Relaxed surfaces of ZrZn3Al4 (P4/mmm)

Miller indices refer to the conventional cell with roughly a = 4.0 Å, c = 7.9 Å. A slab's termination, or an adsorbate's site, needn't be the most stable one. Unless it was free, the lattice is the bulk crystal's, which may come from another functional.

A (001) slab (16 Al, 12 Zn and 4 Zr atoms), relaxed in r2SCAN:
32
Lattice="3.9884 0 0 0 7.9767 0 0 0 31.1255" pbc="T T F"
Zn 1.994 6.162 7.831
Zn 0 7.928 7.788
Al 0 2.057 9.309
Al 1.994 3.972 9.356
Al 1.994 0.139 9.464
Al 0 5.877 9.471
Zn 1.994 1.989 11.359
Zn 1.994 5.945 11.395
Zr 0 7.961 11.528
Zr 0 3.948 11.559
Al 0 1.969 13.625
Al 1.994 3.966 13.621
Al 0 5.97 13.615
Al 1.994 7.962 13.62
Zn 1.994 1.977 15.562
Zn 0 3.97 15.557
Zn 1.994 5.965 15.564
Zn 0 7.958 15.568
Al 0 1.981 17.51
Al 1.994 3.974 17.506
Al 0 5.957 17.501
Al 1.994 7.954 17.505
Zr 0 3.973 19.598
Zr 0 7.936 19.566
Zn 1.994 1.957 19.731
Zn 1.994 5.977 19.766
Al 0 1.889 21.654
Al 1.994 4.127 21.661
Al 0 6.045 21.817
Al 1.994 7.96 21.77
Zn 1.994 2.174 23.294
Zn 0 3.94 23.337

A (001) slab (8 Al, 6 Zn and 2 Zr atoms), relaxed in r2SCAN with the first 8 atoms held:
16
Lattice="3.9884 0 0 0 3.9884 0 0 0 29.1954" pbc="T T F"
Zr 0 0 11.531
Zn 1.994 1.994 11.531
Al 1.994 0 13.633
Al 0 1.994 13.633
Zn 0 0 15.563
Zn 1.994 1.994 15.563
Al 1.994 0 17.493
Al 0 1.994 17.493
Zn 0 0 7.475
Zn 1.994 1.994 7.62
Al 1.994 0 9.423
Al 0 1.994 9.423
Zr 0 0 19.571
Zn 1.994 1.994 19.653
Al 1.994 0 21.681
Al 0 1.994 21.681

A (112) slab (20 Al, 15 Zn and 5 Zr atoms), relaxed in r2SCAN:
40
Lattice="5.6404 0 0 0 9.8398 0 0 0 24.3416" pbc="T T F"
Zn 2.82 1.698 7.282
Zn 2.82 6.607 7.341
Al 1.393 4.027 7.387
Al 4.247 4.027 7.387
Al 1.4 9.15 7.524
Al 4.24 9.15 7.524
Zn 0 1.63 7.572
Zr 0 6.549 7.603
Al 1.425 2.458 9.789
Al 4.215 2.458 9.789
Zn 0 4.862 9.771
Zr 2.82 5.013 9.837
Zn 0 0.109 9.861
Zn 2.82 0.062 9.886
Al 1.405 7.531 9.865
Al 4.235 7.531 9.865
Al 1.413 0.835 12.153
Al 4.228 0.835 12.153
Zr 0 3.373 12.171
Zn 2.82 3.373 12.171
Al 1.413 5.911 12.188
Al 4.228 5.911 12.188
Zn 0 8.293 12.171
Zn 2.82 8.293 12.171
Zr 2.82 1.733 14.505
Zn 0 6.638 14.48
Zn 2.82 6.685 14.455
Al 1.405 9.055 14.477
Al 4.235 9.055 14.477
Zn 0 1.885 14.571
Al 1.425 4.289 14.552
Al 4.215 4.289 14.552
Zr 0 0.198 16.738
Zn 0 5.116 16.77
Al 1.4 7.436 16.817
Al 4.24 7.436 16.817
Zn 2.82 0.14 17.001
Al 1.393 2.72 16.955
Al 4.247 2.72 16.955
Zn 2.82 5.049 17.06

A (113) slab (48 Al, 36 Zn and 12 Zr atoms), relaxed in r2SCAN:
96
Lattice="5.6404 0 0 0 23.3743 0 0 0 26.6736" pbc="T T F"
Zn 2.82 3.201 7.64
Zn 0 3.378 7.642
Al 1.412 5.493 7.699
Al 4.228 5.493 7.699
Al 1.355 17.062 7.935
Al 4.285 17.062 7.935
Zn 0 7.847 8.286
Zn 2.82 19.433 8.268
Zr 2.82 7.718 8.572
Zr 0 19.401 8.553
Al 1.401 10.206 9.005
Al 4.24 10.206 9.005
Al 1.428 21.853 9.051
Al 4.212 21.853 9.051
Zn 2.82 0.766 9.176
Zn 0 12.496 9.151
Zn 0 0.732 9.424
Zn 2.82 12.458 9.461
Al 1.387 14.732 9.74
Al 4.253 14.732 9.74
Al 1.381 3.034 9.859
Al 4.26 3.034 9.859
Zn 2.82 5.417 10.166
Zn 0 17.208 10.339
Zr 2.82 17.216 10.316
Zr 0 5.608 10.358
Al 1.404 8.089 10.963
Al 4.237 8.089 10.963
Al 1.418 19.719 10.955
Al 4.223 19.719 10.955
Zn 2.82 10.441 11.407
Zn 0 10.387 11.477
Zn 2.82 22.034 11.488
Zn 0 22.065 11.463
Al 1.414 1.016 11.812
Al 4.226 1.016 11.812
Al 1.395 12.722 11.836
Al 4.245 12.722 11.836
Zn 2.82 15.137 12.239
Zr 0 15.178 12.348
Zn 0 3.546 12.354
Zr 2.82 3.514 12.355
Al 1.414 6.017 12.832
Al 4.226 6.017 12.832
Al 1.416 17.646 12.842
Al 4.225 17.646 12.842
Zn 0 8.37 13.345
Zn 2.82 8.382 13.334
Zn 0 19.992 13.339
Zn 2.82 20.005 13.328
Al 1.404 10.729 13.832
Al 4.236 10.729 13.832
Al 1.406 22.357 13.842
Al 4.235 22.357 13.842
Zr 0 1.486 14.319
Zn 2.82 1.454 14.32
Zr 2.82 13.197 14.326
Zn 0 13.237 14.434
Al 1.425 15.652 14.838
Al 4.215 15.652 14.838
Al 1.406 3.984 14.862
Al 4.234 3.984 14.862
Zn 0 6.34 15.186
Zn 2.82 6.31 15.211
Zn 2.82 17.988 15.197
Zn 0 17.933 15.266
Al 1.402 8.655 15.718
Al 4.238 8.655 15.718
Al 1.416 20.286 15.711
Al 4.224 20.286 15.711
Zn 2.82 11.166 16.334
Zr 2.82 22.766 16.315
Zr 0 11.158 16.358
Zn 0 22.958 16.508
Al 1.44 1.966 16.814
Al 4.201 1.966 16.814
Al 1.433 13.642 16.933
Al 4.207 13.642 16.933
Zn 2.82 4.268 17.25
Zn 0 15.917 17.212
Zn 0 4.234 17.498
Zn 2.82 15.878 17.522
Al 1.392 6.521 17.622
Al 4.249 6.521 17.622
Al 1.419 18.169 17.669
Al 4.221 18.169 17.669
Zr 2.82 8.974 18.121
Zr 0 20.656 18.102
Zn 0 8.941 18.406
Zn 2.82 20.527 18.388
Al 1.465 11.312 18.739
Al 4.176 11.312 18.739
Zn 2.82 1.622 19.031
Zn 0 1.799 19.033
Al 1.408 22.882 18.974
Al 4.233 22.882 18.974

A (101) slab (24 Al, 18 Zn and 6 Zr atoms), relaxed in r2SCAN:
48
Lattice="7.9767 0 0 0 8.9953 0 0 0 25.7247" pbc="T T F"
Zn 2.049 8.606 7.691
Zn 7.969 3.695 7.756
Al 0.02 1.068 8.373
Al 2.036 5.121 8.389
Al 5.943 5.169 8.358
Al 3.963 1.1 8.586
Zr 0.049 7.1 9.072
Zn 6.012 2.65 9.247
Zr 3.955 7.106 9.183
Zn 1.954 2.653 9.317
Al 6.022 8.982 9.866
Al 4 4.315 10.054
Al 1.974 0.08 10.281
Al 7.957 4.453 10.275
Zn 1.962 6.289 11.014
Zn 6.012 6.292 10.967
Zn 7.925 1.819 11.08
Zn 4.001 1.879 11.247
Al 4.054 8.189 11.847
Al 7.909 8.164 11.837
Al 6.011 3.548 12.026
Al 1.958 3.57 11.996
Zn 5.974 0.95 12.809
Zr 3.987 5.438 12.796
Zn 1.986 0.972 12.916
Zr 7.976 5.479 12.929
Al 5.946 7.347 13.729
Al 2.023 7.369 13.699
Al 0.066 2.728 13.878
Al 3.92 2.753 13.888
Zn 0.013 0.043 14.478
Zn 3.936 0.103 14.644
Zn 5.95 4.628 14.711
Zn 2.023 4.625 14.758
Al 5.963 1.842 15.443
Al 3.969 6.464 15.45
Al 0.011 6.602 15.671
Al 2.034 1.935 15.859
Zn 5.943 8.264 16.408
Zr 7.943 3.811 16.542
Zn 2.023 8.267 16.477
Zr 4.038 3.817 16.653
Al 7.952 0.821 17.139
Al 6.024 5.796 17.335
Al 4.008 0.853 17.352
Al 1.954 5.748 17.367
Zn 6.038 2.311 18.033
Zn 3.981 7.222 17.969

A (111) slab (32 Al, 24 Zn and 8 Zr atoms), relaxed in r2SCAN:
64
Lattice="5.6404 0 0 0 17.0835 0 0 0 25.6482" pbc="T T F"
Zn 2.82 16.528 7.341
Zr 0 16.833 7.538
Al 1.394 5.74 8.219
Al 4.246 5.74 8.219
Al 1.372 14.431 8.183
Al 4.269 14.431 8.183
Zn 0 3.455 8.522
Zn 2.82 12.247 8.662
Zn 2.82 3.61 8.876
Zn 0 12.266 8.973
Al 1.441 1.392 9.393
Al 4.199 1.392 9.393
Al 1.4 10.065 9.429
Al 4.241 10.065 9.429
Zn 2.82 7.651 9.664
Zr 0 7.519 10.052
Zn 0 15.96 10.189
Zr 2.82 16.078 10.251
Al 1.4 5.055 10.814
Al 4.24 5.055 10.814
Al 1.427 13.667 10.917
Al 4.214 13.667 10.917
Zn 0 2.814 11.51
Zn 2.82 2.789 11.483
Zn 0 11.441 11.551
Zn 2.82 11.408 11.563
Al 1.408 9.123 12.032
Al 4.232 9.123 12.032
Al 1.388 0.56 12.161
Al 4.253 0.56 12.161
Zn 0 6.685 12.715
Zr 2.82 6.707 12.703
Zr 0 15.194 12.945
Zn 2.82 15.216 12.933
Al 1.433 4.257 13.487
Al 4.208 4.257 13.487
Al 1.412 12.778 13.616
Al 4.228 12.778 13.616
Zn 2.82 2.003 14.138
Zn 0 10.493 14.086
Zn 2.82 10.46 14.097
Zn 0 2.028 14.166
Al 1.394 8.234 14.731
Al 4.247 8.234 14.731
Al 1.42 16.846 14.835
Al 4.221 16.846 14.835
Zr 0 5.823 15.397
Zn 2.82 5.941 15.46
Zr 2.82 14.382 15.597
Zn 0 14.25 15.984
Al 1.421 11.836 16.219
Al 4.22 11.836 16.219
Al 1.379 3.425 16.256
Al 4.261 3.425 16.256
Zn 2.82 9.635 16.675
Zn 0 1.207 16.773
Zn 0 9.654 16.986
Zn 2.82 1.362 17.127
Al 1.426 16.161 17.43
Al 4.214 16.161 17.43
Al 1.448 7.47 17.465
Al 4.192 7.47 17.465
Zr 2.82 5.068 18.11
Zn 0 5.373 18.307
